Relaxed structures from a DFT study of a stack of pseudomorphic In0.5Ga0.5As on InP(001)

They can include metastable forms and reference structures, such as a clean host or a free molecule. Learned potentials proposed many of the starting structures, and made any amorphous part.

A periodic cell (As56Ga24In72P40), relaxed in r2SCAN:
192
Lattice="11.8138 0 0 0 11.8138 0 0 0 35.5036" pbc="T T T"
As 4.373 1.571 0.766
As 10.28 1.571 0.766
As 1.532 4.337 0.766
As 7.439 4.337 0.766
As 4.373 7.478 0.766
As 10.28 7.478 0.766
As 1.532 10.244 0.766
As 7.439 10.244 0.766
In -0.001 0 2.204
In 5.906 0 2.204
Ga 2.953 2.954 2.24
Ga 8.86 2.954 2.24
In -0.001 5.907 2.204
In 5.906 5.907 2.204
Ga 2.953 8.861 2.24
Ga 8.859 8.861 2.24
As 1.601 1.46 3.686
As 7.508 1.46 3.686
As 4.304 4.448 3.686
As 10.211 4.448 3.686
As 1.601 7.366 3.686
As 7.508 7.367 3.686
As 4.304 10.355 3.686
As 10.211 10.355 3.686
In -0.001 2.954 5.137
In 5.906 2.954 5.137
In -0.001 8.861 5.137
In 5.906 8.861 5.137
Ga 2.953 0.001 5.164
Ga 8.859 0 5.164
Ga 2.952 5.907 5.165
Ga 8.859 5.907 5.164
As 4.317 1.478 6.616
As 10.224 1.478 6.616
As 1.587 4.43 6.616
As 7.494 4.43 6.616
As 4.317 7.385 6.617
As 10.224 7.385 6.616
As 1.587 10.337 6.616
As 7.494 10.337 6.616
In -0.001 0 8.091
In 5.906 0 8.091
Ga 2.952 2.954 8.074
Ga 8.859 2.954 8.074
In -0.001 5.907 8.091
In 5.906 5.907 8.092
Ga 2.952 8.861 8.074
Ga 8.859 8.861 8.074
As 1.596 1.485 9.547
As 7.503 1.484 9.547
As 4.31 4.422 9.548
As 10.217 4.423 9.547
As 1.596 7.392 9.547
As 7.503 7.392 9.547
As 4.31 10.329 9.547
As 10.217 10.329 9.547
Ga 2.953 0 11.004
Ga 8.86 0 11.004
In -0.001 2.954 11.023
In 5.906 2.953 11.023
Ga 2.953 5.907 11.004
Ga 8.86 5.907 11.004
In -0.001 8.86 11.023
In 5.906 8.86 11.023
As 4.317 1.46 12.478
As 10.224 1.46 12.479
As 1.588 4.447 12.479
As 7.495 4.447 12.479
As 4.317 7.367 12.479
As 10.224 7.367 12.479
As 1.588 10.354 12.479
As 7.495 10.354 12.479
Ga 2.953 2.953 13.914
Ga 8.86 2.953 13.914
Ga 2.953 8.861 13.914
Ga 8.859 8.861 13.914
In -0.001 0 13.978
In 5.906 0 13.978
In -0.001 5.907 13.978
In 5.906 5.907 13.978
As 1.602 1.511 15.409
As 7.508 1.51 15.409
As 4.304 4.396 15.409
As 10.211 4.396 15.409
As 1.602 7.417 15.409
As 7.509 7.418 15.409
As 4.304 10.304 15.409
As 10.211 10.303 15.409
Ga 2.953 0 16.837
Ga 8.86 0 16.837
Ga 2.953 5.907 16.837
Ga 8.86 5.907 16.837
In 0 2.954 16.913
In 5.907 2.954 16.913
In 0 8.86 16.913
In 5.907 8.861 16.913
As 4.364 1.375 18.329
As 10.271 1.375 18.329
As 1.543 4.532 18.329
As 7.45 4.532 18.329
As 4.364 7.281 18.329
As 10.271 7.282 18.329
As 1.543 10.439 18.329
As 7.45 10.439 18.329
In 0 0 19.938
In 5.907 0 19.938
In 2.954 2.953 19.887
In 8.86 2.954 19.887
In 0 5.907 19.938
In 5.907 5.907 19.938
In 2.954 8.86 19.887
In 8.861 8.86 19.887
P 1.47 1.501 21.39
P 7.377 1.501 21.39
P 4.437 4.407 21.39
P 10.344 4.407 21.39
P 1.47 7.408 21.39
P 7.377 7.408 21.39
P 4.437 10.314 21.39
P 10.344 10.314 21.39
In 2.954 0 22.849
In 8.861 0 22.849
In 2.953 5.907 22.85
In 8.86 5.907 22.849
In 0 2.954 22.891
In 5.907 2.954 22.891
In 0 8.861 22.891
In 5.907 8.861 22.891
P 4.424 1.469 24.345
P 10.331 1.469 24.345
P 1.483 4.439 24.345
P 7.39 4.439 24.345
P 4.424 7.376 24.345
P 10.331 7.376 24.345
P 1.483 10.346 24.345
P 7.39 10.346 24.345
In 0 0 25.824
In 5.907 0 25.824
In 2.954 2.954 25.823
In 8.861 2.954 25.823
In 0 5.907 25.824
In 5.907 5.907 25.824
In 2.953 8.861 25.823
In 8.86 8.861 25.823
P 1.475 1.477 27.298
P 7.382 1.477 27.298
P 4.432 4.431 27.299
P 10.338 4.431 27.299
P 1.475 7.384 27.298
P 7.382 7.384 27.299
P 4.432 10.338 27.299
P 10.338 10.338 27.299
In 2.953 0.001 28.777
In 8.86 0.001 28.777
In 0 2.954 28.777
In 5.907 2.954 28.777
In 2.953 5.907 28.777
In 8.86 5.908 28.777
In 0 8.861 28.777
In 5.907 8.861 28.777
P 4.424 1.485 30.252
P 10.331 1.486 30.252
P 1.482 4.423 30.252
P 7.389 4.423 30.252
P 4.424 7.392 30.252
P 10.331 7.392 30.252
P 1.482 10.33 30.252
P 7.389 10.33 30.252
In 0 0.001 31.71
In 5.907 0.001 31.71
In 0 5.907 31.71
In 5.907 5.908 31.71
In 2.953 2.954 31.751
In 8.86 2.954 31.751
In 2.953 8.861 31.751
In 8.86 8.861 31.751
P 1.47 1.454 33.208
P 7.377 1.454 33.208
P 4.436 4.455 33.208
P 10.343 4.455 33.208
P 1.47 7.361 33.208
P 7.377 7.361 33.208
P 4.436 10.361 33.208
P 10.343 10.361 33.208
In 2.953 0.001 34.715
In 8.86 0.001 34.715
In 0 2.954 34.662
In 5.906 2.954 34.661
In 2.953 5.908 34.715
In 8.86 5.907 34.715
In 0 8.861 34.662
In 5.906 8.861 34.662

A periodic cell (As56Ga24In72P40), relaxed in HSE06:
192
Lattice="11.8138 0 0 0 11.8138 0 0 0 35.5036" pbc="T T T"
As 4.375 1.566 0.747
As 10.282 1.566 0.747
As 1.53 4.343 0.747
As 7.437 4.342 0.747
As 4.375 7.473 0.747
As 10.282 7.473 0.747
As 1.53 10.249 0.747
As 7.437 10.249 0.747
In -0.001 0 2.19
In 5.906 0 2.19
Ga 2.953 2.954 2.222
Ga 8.86 2.954 2.222
In -0.001 5.907 2.19
In 5.906 5.907 2.19
Ga 2.953 8.861 2.222
Ga 8.859 8.861 2.222
As 1.597 1.461 3.674
As 7.503 1.461 3.674
As 4.309 4.447 3.674
As 10.215 4.447 3.674
As 1.597 7.368 3.673
As 7.503 7.368 3.674
As 4.309 10.354 3.674
As 10.215 10.354 3.674
In -0.001 2.954 5.128
In 5.906 2.954 5.128
In -0.001 8.861 5.128
In 5.906 8.861 5.129
Ga 2.953 0.001 5.154
Ga 8.859 0 5.154
Ga 2.952 5.907 5.154
Ga 8.859 5.907 5.154
As 4.322 1.478 6.61
As 10.228 1.478 6.61
As 1.583 4.43 6.61
As 7.49 4.43 6.61
As 4.321 7.385 6.61
As 10.228 7.385 6.61
As 1.583 10.337 6.61
As 7.49 10.337 6.61
In -0.001 0 8.088
In 5.906 0 8.087
Ga 2.952 2.954 8.072
Ga 8.859 2.954 8.071
In -0.001 5.907 8.088
In 5.906 5.907 8.088
Ga 2.952 8.861 8.072
Ga 8.859 8.861 8.072
As 1.591 1.484 9.548
As 7.498 1.484 9.548
As 4.314 4.423 9.548
As 10.221 4.423 9.548
As 1.591 7.391 9.548
As 7.498 7.391 9.548
As 4.314 10.33 9.548
As 10.221 10.33 9.548
Ga 2.953 0 11.008
Ga 8.86 0 11.008
In -0.001 2.954 11.025
In 5.906 2.953 11.025
Ga 2.953 5.907 11.008
Ga 8.86 5.907 11.008
In -0.001 8.86 11.025
In 5.906 8.86 11.025
As 4.322 1.462 12.485
As 10.229 1.462 12.485
As 1.584 4.445 12.485
As 7.491 4.445 12.485
As 4.321 7.369 12.485
As 10.228 7.369 12.486
As 1.584 10.352 12.485
As 7.491 10.352 12.485
Ga 2.953 2.953 13.925
Ga 8.86 2.953 13.926
Ga 2.953 8.861 13.926
Ga 8.859 8.861 13.926
In -0.001 0 13.985
In 5.906 0 13.984
In -0.001 5.907 13.984
In 5.906 5.907 13.984
As 1.597 1.508 15.422
As 7.504 1.508 15.422
As 4.309 4.399 15.421
As 10.216 4.399 15.422
As 1.597 7.414 15.422
As 7.504 7.415 15.422
As 4.309 10.306 15.422
As 10.216 10.306 15.422
Ga 2.953 0 16.856
Ga 8.86 0 16.856
In 0 2.954 16.925
In 5.907 2.954 16.925
Ga 2.953 5.907 16.856
Ga 8.86 5.907 16.856
In 0 8.86 16.925
In 5.907 8.861 16.925
As 4.367 1.381 18.348
As 10.274 1.381 18.349
As 1.54 4.526 18.349
As 7.446 4.526 18.349
As 4.367 7.287 18.348
As 10.274 7.288 18.349
As 1.54 10.432 18.349
As 7.447 10.433 18.349
In 2.954 2.953 19.907
In 8.86 2.954 19.907
In 2.954 8.86 19.907
In 8.861 8.86 19.907
In 0 0 19.953
In 5.907 0 19.953
In 0 5.907 19.953
In 5.907 5.907 19.953
P 1.47 1.498 21.404
P 7.377 1.499 21.404
P 4.436 4.409 21.404
P 10.343 4.409 21.404
P 1.471 7.405 21.404
P 7.377 7.405 21.404
P 4.436 10.316 21.404
P 10.343 10.316 21.404
In 2.954 0 22.862
In 8.861 0 22.862
In 0 2.954 22.899
In 5.907 2.954 22.899
In 2.953 5.907 22.862
In 8.86 5.907 22.862
In 0 8.861 22.899
In 5.907 8.861 22.899
P 4.425 1.47 24.352
P 10.332 1.47 24.352
P 1.482 4.438 24.352
P 7.389 4.438 24.352
P 4.425 7.377 24.352
P 10.332 7.377 24.352
P 1.482 10.345 24.352
P 7.389 10.345 24.352
In 0 0 25.827
In 5.907 0 25.827
In 2.954 2.954 25.827
In 8.861 2.954 25.827
In 0 5.907 25.827
In 5.907 5.907 25.827
In 2.953 8.861 25.827
In 8.86 8.861 25.826
P 1.475 1.477 27.299
P 7.382 1.477 27.299
P 4.431 4.431 27.299
P 10.338 4.431 27.299
P 1.475 7.384 27.299
P 7.382 7.384 27.299
P 4.431 10.338 27.299
P 10.338 10.338 27.299
In 2.953 0.001 28.774
In 8.86 0.001 28.774
In 0 2.954 28.773
In 5.907 2.954 28.773
In 2.953 5.907 28.774
In 8.86 5.908 28.774
In 0 8.861 28.773
In 5.907 8.861 28.773
P 4.425 1.484 30.245
P 10.332 1.485 30.245
P 1.482 4.424 30.245
P 7.388 4.424 30.245
P 4.425 7.391 30.245
P 10.332 7.391 30.245
P 1.482 10.331 30.245
P 7.389 10.331 30.245
In 0 0.001 31.701
In 5.907 0.001 31.701
In 2.953 2.954 31.738
In 8.86 2.954 31.738
In 0 5.907 31.701
In 5.907 5.908 31.701
In 2.953 8.861 31.738
In 8.86 8.861 31.738
P 1.471 1.456 33.194
P 7.377 1.456 33.194
P 4.435 4.452 33.194
P 10.342 4.452 33.194
P 1.47 7.363 33.194
P 7.377 7.363 33.194
P 4.436 10.359 33.194
P 10.342 10.359 33.194
In 0 2.954 34.647
In 5.906 2.954 34.646
In 0 8.861 34.647
In 5.906 8.861 34.647
In 2.953 0.001 34.694
In 8.86 0.001 34.694
In 2.953 5.908 34.694
In 8.86 5.907 34.694
